Relaxed structures: Fm-3m ThO2(111) on P4/nmm PrSF(001)

6 cells of ThO2(111) on 5 of PrSF(001), with [10-1] along [100]; the film is strained by +0.5% and −3.3% in the plane and +1.7% along its normal. The learned potential PET-MAD placed the film on the substrate, for up to three pairs of terminations. DFT then relaxed up to 6 Å on each side of the interface, with the rest of the substrate held and the rest of the film rigid, and the same atoms of each slab alone.

The interface (30 F, 72 O, 30 Pr, 30 S and 36 Th atoms), relaxed in r2SCAN+rVV10:
198
Lattice="3.9719 0 0 0 19.8597 0 0 0 53.76" pbc="T T F"
S 1.99 0 7.1
S 1.99 3.972 7.1
S 1.99 7.944 7.1
S 1.99 11.915 7.1
S 1.99 15.887 7.1
Pr 0.005 1.98 8.03
Pr 0.005 5.952 8.03
Pr 0.005 9.924 8.03
Pr 0.005 13.896 8.03
Pr 0.005 17.868 8.03
F 1.989 1.982 9.673
F 0.006 3.967 9.674
F 1.989 5.954 9.673
F 0.006 7.939 9.674
F 1.989 9.926 9.673
F 0.006 11.911 9.674
F 1.989 13.898 9.673
F 0.006 15.883 9.674
F 1.989 17.87 9.673
F 0.006 19.855 9.674
Pr 1.987 -0.002 11.3
Pr 1.987 3.97 11.3
Pr 1.987 7.942 11.3
Pr 1.987 11.914 11.3
Pr 1.987 15.886 11.3
S 0 1.986 12.169
S 0 5.958 12.169
S 0 9.93 12.169
S 0 13.902 12.169
S 0 17.874 12.169
S 1.986 0 14.242
S 1.986 3.972 14.242
S 1.986 7.944 14.242
S 1.986 11.916 14.242
S 1.986 15.888 14.242
Pr 0 1.986 15.088
Pr 0 5.958 15.088
Pr 0 9.93 15.088
Pr 0 13.902 15.088
Pr 0 17.874 15.088
F 0 0 16.67
F 1.986 1.986 16.67
F 0 3.972 16.67
F 1.986 5.958 16.67
F 0 7.944 16.67
F 1.986 9.93 16.67
F 0 11.916 16.67
F 1.986 13.902 16.67
F 0 15.888 16.67
F 1.986 17.874 16.67
Pr 1.986 0 18.251
Pr 1.986 3.972 18.251
Pr 1.986 7.944 18.251
Pr 1.986 11.916 18.251
Pr 1.986 15.888 18.251
S 0 1.986 19.097
S 0 5.958 19.097
S 0 9.93 19.097
S 0 13.902 19.097
S 0 17.874 19.097
S 1.986 0 21.171
S 1.986 3.972 21.171
S 1.986 7.944 21.171
S 1.986 11.916 21.171
S 1.986 15.888 21.171
Pr 0.006 5.941 21.974
Pr 3.959 9.937 22.006
Pr 0.007 13.917 21.976
Pr 0.004 1.933 22.075
Pr 3.968 17.917 22.076
F 1.995 1.998 23.63
F 0.007 3.966 23.586
F 2.007 5.958 23.57
F 3.97 7.921 23.577
F 1.946 9.937 23.563
F 3.97 11.958 23.59
F 2.011 13.892 23.581
F 0.001 15.872 23.564
F 1.971 17.864 23.628
F 3.96 19.85 23.674
Pr 1.992 3.968 25.093
Pr 1.987 7.926 25.111
Pr 1.982 11.949 25.145
Pr 1.987 15.884 25.091
Pr 2.07 19.831 25.549
S 3.873 9.943 25.981
S 0.024 2.03 26.105
S 0.056 5.936 26.067
S 0.071 13.948 26.077
S 3.937 17.763 26.094
O 2.298 19.812 28.003
O 2.477 13.046 28.541
O 0.635 16.422 28.607
O 0.616 3.382 28.673
O 2.492 6.611 28.656
O 0.615 9.85 28.786
Th 0.538 1.128 29.164
Th 2.543 17.568 29.219
Th 0.549 14.222 29.291
Th 2.56 4.425 29.397
Th 0.547 7.674 29.438
Th 2.561 10.939 29.444
O 2.538 2.045 30.048
O 0.509 18.78 29.993
O 2.566 15.358 30.114
O 0.551 5.485 30.267
O 2.556 8.737 30.292
O 0.545 12.088 30.25
O 2.522 17.657 31.615
O 0.552 1.086 31.688
O 2.541 4.339 31.744
O 0.562 14.345 31.74
O 0.559 7.689 31.833
O 2.54 11.014 31.81
Th 2.541 15.427 32.536
Th 0.544 18.738 32.508
Th 2.537 2.145 32.553
Th 0.556 5.471 32.626
Th 2.542 8.793 32.636
Th 0.555 12.124 32.612
O 0.554 3.239 33.411
O 2.542 6.544 33.44
O 0.555 9.902 33.449
O 2.542 13.236 33.416
O 0.549 16.553 33.365
O 2.535 19.799 33.37
O 2.538 2.209 35.028
O 0.552 5.519 35.028
O 2.538 8.829 35.028
O 0.552 12.139 35.028
O 2.538 15.449 35.028
O 0.552 18.759 35.028
Th 0.553 3.297 35.861
Th 2.539 6.607 35.861
Th 0.553 9.917 35.861
Th 2.539 13.227 35.861
Th 0.553 16.537 35.861
Th 2.539 19.847 35.861
O 0.552 1.076 36.692
O 2.538 4.386 36.692
O 0.552 7.696 36.692
O 2.538 11.006 36.692
O 0.552 14.316 36.692
O 2.538 17.626 36.692
O 2.538 0.003 38.31
O 0.552 3.313 38.31
O 2.538 6.623 38.31
O 0.552 9.932 38.31
O 2.538 13.243 38.31
O 0.552 16.552 38.31
Th 0.553 1.091 39.143
Th 2.539 4.401 39.143
Th 0.553 7.71 39.143
Th 2.539 11.021 39.143
Th 0.553 14.33 39.143
Th 2.539 17.64 39.143
O 2.538 2.179 39.975
O 0.552 5.49 39.975
O 2.538 8.799 39.975
O 0.552 12.109 39.975
O 2.538 15.419 39.975
O 0.552 18.729 39.975
O 0.552 1.106 41.593
O 2.538 4.416 41.593
O 0.552 7.726 41.593
O 2.538 11.036 41.593
O 0.552 14.346 41.593
O 2.538 17.656 41.593
Th 2.539 2.202 42.438
Th 0.553 5.512 42.438
Th 2.539 8.822 42.438
Th 0.553 12.132 42.438
Th 2.539 15.442 42.438
Th 0.553 18.752 42.438
O 0.554 3.293 43.277
O 2.54 6.603 43.277
O 0.554 9.913 43.277
O 2.54 13.223 43.277
O 0.554 16.533 43.277
O 2.54 19.843 43.277
O 2.542 2.248 44.792
O 0.556 5.558 44.792
O 2.542 8.868 44.792
O 0.556 12.178 44.792
O 2.542 15.488 44.792
O 0.556 18.797 44.792
Th 2.543 0.024 45.656
Th 0.557 3.334 45.656
Th 2.543 6.644 45.656
Th 0.557 9.954 45.656
Th 2.543 13.264 45.656
Th 0.557 16.574 45.656
O 0.555 1.139 46.427
O 2.541 4.449 46.427
O 0.555 7.759 46.427
O 2.541 11.069 46.427
O 0.555 14.379 46.427
O 2.541 17.689 46.427

The strained slab of Fm-3m ThO2(111) alone (72 O and 36 Th atoms), relaxed in r2SCAN+rVV10:
108
Lattice="3.9719 0 0 0 19.8597 0 0 0 32" pbc="T T F"
O 0.574 3.242 7.048
O 2.56 6.552 7.048
O 0.574 9.862 7.048
O 2.56 13.172 7.048
O 0.574 16.482 7.048
O 2.56 19.792 7.048
Th 0.574 1.048 7.84
Th 2.561 4.358 7.84
Th 0.574 7.668 7.84
Th 2.56 10.978 7.84
Th 0.574 14.288 7.84
Th 2.56 17.598 7.84
O 2.56 2.143 8.682
O 0.574 5.452 8.682
O 2.56 8.762 8.682
O 0.574 12.072 8.682
O 2.56 15.382 8.682
O 0.574 18.692 8.682
O 0.575 1.081 10.241
O 2.561 4.391 10.241
O 0.575 7.701 10.241
O 2.561 11.011 10.241
O 0.575 14.32 10.241
O 2.561 17.63 10.241
Th 2.561 2.176 11.083
Th 0.575 5.486 11.083
Th 2.561 8.796 11.083
Th 0.575 12.106 11.083
Th 2.561 15.416 11.083
Th 0.575 18.726 11.083
O 0.575 3.272 11.915
O 2.561 6.582 11.915
O 0.575 9.892 11.915
O 2.561 13.202 11.915
O 0.575 16.512 11.915
O 2.561 19.822 11.915
O 2.562 2.213 13.529
O 0.576 5.523 13.529
O 2.562 8.832 13.529
O 0.576 12.143 13.529
O 2.562 15.452 13.529
O 0.576 18.762 13.529
Th 0.577 3.301 14.362
Th 2.563 6.611 14.362
Th 0.577 9.921 14.362
Th 2.563 13.23 14.362
Th 0.577 16.54 14.362
Th 2.563 19.85 14.362
O 0.576 1.079 15.193
O 2.562 4.389 15.193
O 0.576 7.699 15.193
O 2.562 11.009 15.193
O 0.576 14.319 15.193
O 2.562 17.629 15.193
O 2.562 0.006 16.811
O 0.576 3.316 16.811
O 2.562 6.626 16.811
O 0.576 9.936 16.811
O 2.562 13.246 16.811
O 0.576 16.556 16.811
Th 0.577 1.094 17.645
Th 2.563 4.404 17.645
Th 0.577 7.714 17.645
Th 2.563 11.024 17.645
Th 0.577 14.334 17.645
Th 2.563 17.644 17.645
O 2.562 2.183 18.476
O 0.576 5.493 18.476
O 2.562 8.803 18.476
O 0.576 12.113 18.476
O 2.562 15.423 18.476
O 0.576 18.733 18.476
O 0.576 1.109 20.094
O 2.562 4.419 20.094
O 0.576 7.729 20.094
O 2.562 11.039 20.094
O 0.576 14.349 20.094
O 2.562 17.659 20.094
Th 2.563 2.205 20.939
Th 0.577 5.515 20.939
Th 2.563 8.825 20.939
Th 0.577 12.135 20.939
Th 2.563 15.445 20.939
Th 0.577 18.755 20.939
O 0.578 3.297 21.778
O 2.564 6.607 21.778
O 0.578 9.917 21.778
O 2.564 13.226 21.778
O 0.578 16.537 21.778
O 2.564 19.846 21.778
O 2.566 2.251 23.294
O 0.58 5.561 23.294
O 2.566 8.871 23.294
O 0.58 12.181 23.294
O 2.566 15.491 23.294
O 0.58 18.801 23.294
Th 2.567 0.028 24.157
Th 0.581 3.338 24.157
Th 2.567 6.648 24.157
Th 0.581 9.958 24.157
Th 2.567 13.268 24.157
Th 0.581 16.578 24.157
O 0.579 1.142 24.928
O 2.565 4.452 24.928
O 0.579 7.762 24.928
O 2.565 11.072 24.928
O 0.579 14.382 24.928
O 2.565 17.692 24.928
